Relaxed point defects in BaSrO2 (R-3m)

Each is one defect in a periodic cell, named by the atoms that it adds and removes. Nearby atoms may have rearranged, and its site needn't be the most stable one. Unless it was free, the lattice is the bulk crystal's, which may come from another functional.

One interstitial Ga atom (Ba16GaO32Sr16), relaxed in r2SCAN with the lattice free:
65
Lattice="-7.5207 -4.3421 -6.3582 0 -8.6842 6.3581 -7.5207 4.3421 6.3582" pbc="T T T"
O -5.665 -3.277 -4.75
O -7.816 -6.331 -4.235
O -9.386 -3.613 -4.235
Sr -5.678 -5.382 -3.163
Sr -7.495 -2.235 -3.163
Sr -9.386 -5.425 -2.367
O -9.386 -7.737 -1.429
O -11.388 -4.269 -1.429
O -7.384 -4.269 -1.429
Ba -5.575 -3.224 0.017
Ba -11.339 -6.552 0.165
Ba -7.433 -6.552 0.165
Ba -9.386 -3.17 0.165
Ga -1.865 -1.083 1.328
O -3.799 -8.65 1.57
O -1.865 -5.379 1.608
O -9.386 1.026 1.57
O -5.586 1.065 1.608
O -11.245 -8.739 1.707
O -7.527 -8.739 1.707
O -13.185 -5.377 1.707
O -9.386 -5.425 1.683
O -5.586 -5.377 1.707
O -11.326 -2.158 1.707
O -7.445 -2.158 1.707
O -3.434 -1.989 2.124
Sr -5.64 -7.587 3.11
Sr -9.386 -1.099 3.11
Sr -9.386 -7.64 3.19
Sr -11.304 -4.317 3.19
Sr -7.468 -4.317 3.19
Sr -3.682 -4.315 3.196
Sr -0.048 -4.315 3.195
Sr -5.572 -1.04 3.196
Sr -3.756 2.107 3.196
O -5.612 -9.804 4.572
O -11.288 -6.523 4.624
O -7.483 -6.523 4.624
O -3.707 -6.503 4.572
O -9.386 -3.228 4.624
O -11.291 0.033 4.573
O -7.48 0.033 4.573
O -9.386 -9.782 4.658
O -13.159 -3.246 4.658
O -5.612 -3.246 4.658
Ba -3.896 -8.594 6.008
Ba -9.386 0.915 6.008
Ba -11.262 -8.685 6.314
Ba -7.51 -8.685 6.314
Ba -13.147 -5.42 6.314
Ba -9.386 -5.425 6.272
Ba -5.625 -5.42 6.314
Ba -11.271 -2.17 6.314
Ba -7.501 -2.17 6.314
Ba -1.865 -5.483 6.375
Ba -5.676 1.118 6.375
O -7.452 -4.308 7.928
Sr -11.269 -6.512 9.391
Sr -7.503 -6.512 9.391
Sr -9.386 -3.251 9.391
Sr -5.611 -3.245 9.468
O -9.386 -5.425 10.604
O -5.639 -5.462 10.931
O -7.544 -2.161 10.931
Ba -7.355 -4.252 12.366
